Relaxed point defects in SrYGa3O7 (Cmm2)

Each is one defect in a periodic cell, named by the atoms that it adds and removes. Nearby atoms may have rearranged, and its site needn't be the most stable one. Unless it was free, the lattice is the bulk crystal's, which may come from another functional.

One interstitial O atom (Ga12O29Sr4Y4, charge -2), loosely relaxed in r2SCAN:
49
Lattice="-5.5364 -5.6818 5.2394 5.5364 -5.6818 5.2394 -5.5364 5.6818 5.2394" pbc="T T T"
O 0.105 -1.101 2.285
Ga -1.374 0.105 2.507
Ga -2.713 -2.706 2.693
Ga -2.77 2.789 2.676
O -1.436 -3.4 3.811
O 1.495 -3.358 3.794
O -4.04 -2.114 3.841
O -1.82 -0.002 4.287
Sr -0.001 -1.773 5.109
Sr -5.433 -3.778 5.335
Y -3.797 -0.057 5.252
Y -1.729 -5.69 5.367
Y 1.812 -5.72 5.355
O -0.003 -4.294 6.275
O -5.635 -1.389 6.316
O -5.661 1.462 6.311
O -3.049 -4.291 6.72
O 3.084 -4.295 6.741
O -2.507 -1.384 6.715
O -2.722 1.32 6.725
O 3.105 -6.984 6.779
O -0.061 0.014 6.935
O -2.759 -6.909 6.976
Ga -1.732 0.05 7.69
Ga -4.008 -5.585 7.798
O -5.5 -4.206 7.815
Ga -2.811 -2.825 7.833
Ga -2.764 2.835 7.813
Ga -0.001 -7.317 8.043
Ga -0.072 -4.174 8.076
Ga -5.564 -1.704 8.125
Ga -5.5 1.615 8.119
O -1.104 -8.656 8.592
O -1.408 -3.256 8.924
O -0.282 -5.769 9.048
O 1.403 -3.525 9.004
O -5.523 -0.007 9.016
O -7.081 -2.182 9.116
O -4.026 -2.181 9.062
O -1.735 -0.077 9.493
O -3.646 -5.629 9.609
O -9.429 -0.015 9.594
Sr -5.491 -3.831 10.378
Sr -0.1 -1.886 10.474
Y -1.809 -5.572 10.786
O -5.418 -1.394 11.492
O -3.128 -7.05 12.115
O -3.172 -4.205 12.143
Ga -3.979 -5.65 13.032

One interstitial O atom (Ga12O29Sr4Y4, charge -1, atomic moments summing to 0.9 μB), loosely relaxed in r2SCAN:
49
Lattice="-5.5364 -5.6818 5.2394 5.5364 -5.6818 5.2394 -5.5364 5.6818 5.2394" pbc="T T T"
O 0.088 -0.818 2.096
Ga -1.49 0.027 2.523
Ga -2.742 -2.76 2.715
O 1.448 -3.271 3.727
O -1.415 -3.391 3.8
O -4.055 -2.171 3.872
O -1.786 0.004 4.306
Sr 0.011 -1.807 5.171
Y -1.723 -5.735 5.302
Sr -5.453 -3.827 5.323
Y -3.821 -0.082 5.296
O 0.037 -4.33 6.261
O -5.623 -1.335 6.309
O -5.618 1.472 6.288
O -2.511 -1.43 6.723
O -2.63 1.288 6.722
O 3.015 -6.995 6.837
O -3.162 -4.31 6.779
O 3.254 -4.234 6.792
O -2.779 -7.011 6.869
O -0.053 0.003 6.961
Ga -1.722 -0.028 7.704
Ga -3.843 -5.747 7.782
O -5.643 -3.818 7.835
Ga -2.73 2.775 7.808
Ga -8.296 -2.833 7.944
Ga -2.819 -2.844 7.872
Ga 0.01 -7.324 8.076
Ga -0.04 -4.183 8.058
Ga -5.586 -1.724 8.113
Ga -5.504 1.592 8.101
O -1.176 -8.528 8.729
O -1.381 -3.259 8.899
O -0.242 -5.756 9.044
O 1.43 -3.529 8.979
O -5.48 -0.013 9.011
O -4.048 -2.212 9.089
O -7.139 -2.049 9.163
O -1.764 -0.092 9.509
O -3.674 -5.619 9.578
O -9.4 -0.002 9.575
Sr -0.006 -1.894 10.413
Sr -5.587 -3.825 10.458
Y -3.752 -0.129 10.579
Y -1.782 -5.583 10.764
O -5.449 -1.449 11.515
O -3.139 -7.069 12.067
O -3.138 -4.236 12.123
Ga -3.955 -5.665 13.014

One interstitial Sr atom (Ga12O28Sr5Y4, charge +2), loosely relaxed in r2SCAN:
49
Lattice="-5.5364 -5.6818 5.2394 5.5364 -5.6818 5.2394 -5.5364 5.6818 5.2394" pbc="T T T"
O 0.004 -0.497 1.868
Ga -1.787 -0.339 2.428
O -1.423 -3.197 3.712
O 1.415 -3.188 3.708
O -1.77 0.04 4.201
Sr 0 -1.761 5.242
Y 1.754 -5.558 5.361
Y -1.749 -5.544 5.361
Y -3.767 0.013 5.364
O 0.003 -4.131 6.274
O -5.538 -1.395 6.284
O -5.537 1.427 6.288
O 0.001 -6.841 6.353
O 2.847 -7.185 6.637
O -2.476 -1.442 6.71
O -2.426 1.314 6.747
O -3.336 -4.348 6.841
O 3.35 -4.342 6.833
O -0.003 -0.02 7.085
Ga -3.738 -6.034 7.665
Ga -1.698 -0.11 7.744
Ga -8.26 -2.854 7.847
Ga -2.801 -2.854 7.848
Ga -2.713 2.745 7.848
Ga 0.002 -4.041 8.078
Ga -5.535 -1.343 8.086
Ga -5.539 1.734 8.068
Ga 0.006 -7.124 8.151
Sr -5.518 -4.157 8.401
O -1.362 -8.067 8.925
O 1.453 -3.324 8.947
O 1.385 -8.028 8.957
O -1.441 -3.313 8.95
O -6.905 -2.27 8.98
O -4.154 -2.257 8.977
O -0.009 -5.59 9.114
O -5.537 0.164 9.09
O -3.75 -5.659 9.437
O -9.254 0.046 9.523
O -1.817 0.042 9.524
Sr 0.002 -9.599 10.319
Sr 0.011 -1.911 10.386
Y -1.772 -5.651 10.615
Sr -5.582 -3.516 11.159
O -8.382 -1.516 11.863
O -3.05 -7.114 11.959
O -3.135 -4.35 11.984
Ga -3.844 -5.782 12.982
Ga -2.831 -2.928 13.092

One interstitial Y atom (Ga12O28Sr4Y5, charge +3), loosely relaxed in r2SCAN:
49
Lattice="-5.5364 -5.6818 5.2394 5.5364 -5.6818 5.2394 -5.5364 5.6818 5.2394" pbc="T T T"
O 0.006 -0.28 1.822
Ga -1.831 -0.328 2.377
O -1.433 -3.301 3.761
O 1.424 -3.284 3.754
O -1.652 0.083 4.154
Sr -0.002 -1.784 5.258
Y 1.746 -5.456 5.362
Y -1.74 -5.448 5.358
Y -3.781 0.045 5.378
O 0.001 -4.075 6.29
O -5.538 -1.342 6.261
O -5.538 1.446 6.299
O 0.004 -6.767 6.36
O -2.537 -1.421 6.735
O -2.409 1.321 6.741
O -3.3 -4.353 6.82
O 3.307 -4.346 6.81
O -0.005 -0.049 7.075
Ga -3.693 -6.024 7.62
Ga -1.696 -0.106 7.748
Ga -2.784 -2.872 7.835
Ga 2.792 -2.869 7.833
Ga -2.727 2.73 7.865
Ga 0 -4.007 8.099
Ga -5.534 -1.441 8.056
Ga -5.538 1.661 8.088
Ga 0.008 -7.074 8.158
Y -5.521 -4.3 8.524
O -1.374 -8.022 8.91
O -6.82 -2.518 8.915
O -4.242 -2.512 8.916
O 1.407 -7.968 8.951
O -1.444 -3.282 8.969
O 1.453 -3.294 8.965
O -0.014 -5.552 9.132
O -5.532 0.061 9.073
O -3.865 -5.609 9.396
O -9.24 0.058 9.527
O -1.836 0.053 9.524
Sr 0.004 -9.554 10.313
Sr 0.008 -1.88 10.405
Y -1.759 -5.613 10.635
Sr -5.569 -3.446 11.253
O -8.423 -1.555 11.841
O -2.643 -1.546 11.85
O -2.995 -7.09 11.985
O -3.154 -4.342 11.988
Ga -3.852 -5.779 12.99
Ga -2.815 -2.939 13.114

One interstitial Ga atom (Ga13O28Sr4Y4, charge +1), loosely relaxed in r2SCAN:
49
Lattice="-5.5364 -5.6818 5.2394 5.5364 -5.6818 5.2394 -5.5364 5.6818 5.2394" pbc="T T T"
O -0.071 0.012 1.776
Ga -1.742 0.004 2.496
O -1.191 -2.965 3.463
O -3.959 -2.477 3.815
O 1.537 -3.711 3.892
O -1.776 -0.012 4.288
Y -2.093 -4.346 5.062
Sr 0.313 -1.844 5.241
Y -3.647 -0.175 5.474
O -0.134 -4.227 6.23
O -5.361 1.356 6.194
O -5.419 -1.46 6.305
O 2.982 -6.98 6.648
O 2.93 -4.31 6.765
O -2.239 -1.586 6.784
O -2.343 1.289 6.82
O -3.454 -7.455 6.905
O -3.343 -4.182 6.881
Ga -3.897 -5.802 7.661
Ga -1.487 -0.116 7.712
Ga 2.748 -2.825 7.816
Ga -0.035 -4.071 8.042
Ga -2.823 -2.825 8.047
Ga -5.432 1.584 7.98
Ga -2.698 2.652 8.028
Ga -5.66 -1.519 8.102
Ga 0.149 -7.326 8.184
O 1.106 -2.74 8.576
O -1.399 -7.884 9.039
O 0.345 -5.65 8.965
O -6.9 -2.613 8.999
O -5.936 0.091 8.966
O -1.53 -3.623 9.087
O -4.113 -2.018 9.066
O -3.696 -5.768 9.462
O -1.72 -0.038 9.493
O -9.412 0.29 9.495
Sr -5.329 -4.018 10.391
Sr -0.153 -9.531 10.548
Y -1.634 -5.654 10.504
Sr -0.089 -1.848 10.522
Y -3.85 -0.012 10.469
Ga -7.243 -1.365 10.825
O -5.45 -1.807 11.611
O -2.953 -4.293 11.933
O -2.744 -6.958 12.041
O -5.389 -5.736 12.157
Ga -2.75 -2.772 12.911
Ga -3.756 -5.682 12.965

Sr in place of one Y atom (Ga30O70Sr11Y9, charge -1), relaxed in r2SCAN:
120
Lattice="0 -11.3636 0 11.0728 0 5.2394 -5.5364 -5.6818 10.4788" pbc="T T T"
Sr -0.007 -9.535 0.058
Sr -0.009 -1.832 0.057
O 0.066 -7.06 1.038
O 0.069 -4.302 1.038
O 3.132 -7.068 1.507
O 3.132 -4.296 1.508
O 2.26 -9.882 1.606
O 2.26 -1.492 1.603
O -0.092 -11.366 1.79
Ga 1.593 -11.371 2.489
Ga 3.921 -5.683 2.488
Ga 2.743 -8.469 2.662
Ga 2.745 -2.901 2.666
Ga 5.561 -9.748 2.849
Ga -0.003 -7.25 2.84
Ga -0.002 -4.109 2.838
Ga 5.558 -1.617 2.848
O -1.224 -8.403 3.538
O -1.224 -2.958 3.538
O 4.127 -8.997 3.734
O 4.124 -2.362 3.738
O 5.538 -11.364 3.769
O 6.956 -8.98 3.784
O 1.507 -7.722 3.821
O -0.32 -5.68 3.779
O 1.506 -3.642 3.825
O 6.953 -2.395 3.773
O -1.861 -11.364 4.3
O 1.74 -11.364 4.286
O 3.839 -5.678 4.285
O 7.333 -5.684 4.294
Sr 0.079 -13.199 5.259
Y 3.786 -11.363 5.321
Y 7.278 -11.36 5.342
Sr 0.085 -9.525 5.255
Sr 5.534 -7.512 5.256
Y 1.743 -5.68 5.264
Sr 5.532 -3.85 5.254
Y 9.36 -5.687 5.356
Y -1.802 -5.682 5.493
O -0.056 -7.088 6.241
O -0.06 -4.273 6.242
O 5.515 -12.768 6.272
O 5.514 -9.955 6.275
O 2.519 -12.711 6.676
O 2.516 -10.004 6.674
O 8.499 -10.017 6.722
O 3.047 -7.058 6.738
O 3.043 -4.299 6.738
O 8.497 -1.345 6.72
O -2.449 -12.76 6.799
O -2.449 -9.965 6.795
O -3.118 -7.069 6.786
O 8.076 -7.046 6.768
O -3.116 -4.295 6.787
O 8.087 -4.32 6.767
O 0.034 -11.359 6.993
O 5.546 -5.677 7.045
Ga -1.63 -11.361 7.732
Ga 1.716 -11.357 7.71
Ga 9.322 -11.364 7.747
Ga -3.958 -5.682 7.743
Ga 3.833 -5.677 7.724
Ga 7.243 -5.678 7.74
Ga 2.795 -14.157 7.785
Ga 2.8 -8.563 7.786
Ga 8.322 -8.546 7.806
Ga 8.324 -2.816 7.804
Ga -2.75 -14.227 7.895
Ga -2.75 -8.501 7.895
Ga 5.567 -12.95 8.077
Ga 5.569 -9.779 8.08
Ga 0.061 -7.269 8.052
Ga 0.053 -4.089 8.053
O 1.306 -14.355 8.786
O 1.316 -8.358 8.795
O 4.132 -13.716 8.948
O 4.135 -9.009 8.949
O 6.936 -8.892 8.935
O 0.391 -5.679 8.937
O 6.931 -2.483 8.927
O -1.404 -14.798 8.979
O -4.111 -13.748 9.008
O -4.105 -8.989 9.011
O -1.399 -7.929 8.972
O 5.616 -11.365 9.062
O -1.735 -11.361 9.522
O 1.858 -11.359 9.498
O -4.071 -5.684 9.515
O 3.728 -5.679 9.518
O 7.356 -5.682 9.53
Sr -0.008 -13.201 10.483
Sr -0.008 -9.524 10.48
Sr 5.514 -7.524 10.465
Sr -1.794 -5.684 10.517
Sr 5.51 -3.839 10.464
Y -3.741 -11.361 10.62
Y 3.796 -11.366 10.612
Y 7.315 -11.36 10.677
Y 1.782 -5.683 10.722
O 0.177 -15.553 11.538
O 5.561 -12.783 11.539
O 5.564 -9.942 11.539
O 0.174 -7.174 11.537
O 3.114 -15.638 12.032
O 2.525 -12.747 12.014
O 2.532 -9.986 12.011
O 3.115 -7.091 12.027
O 5.506 -5.682 12.141
O 0.054 -11.361 12.236
Ga 1.716 -11.362 12.977
Ga 3.897 -5.684 12.982
Ga 2.783 -14.196 13.138
Ga 2.786 -8.534 13.132
Ga 5.562 -12.966 13.349
Ga 5.565 -9.764 13.349
O 4.132 -13.683 14.264
O 5.598 -11.365 14.286
O 4.136 -9.039 14.259
O 3.735 -5.684 14.758
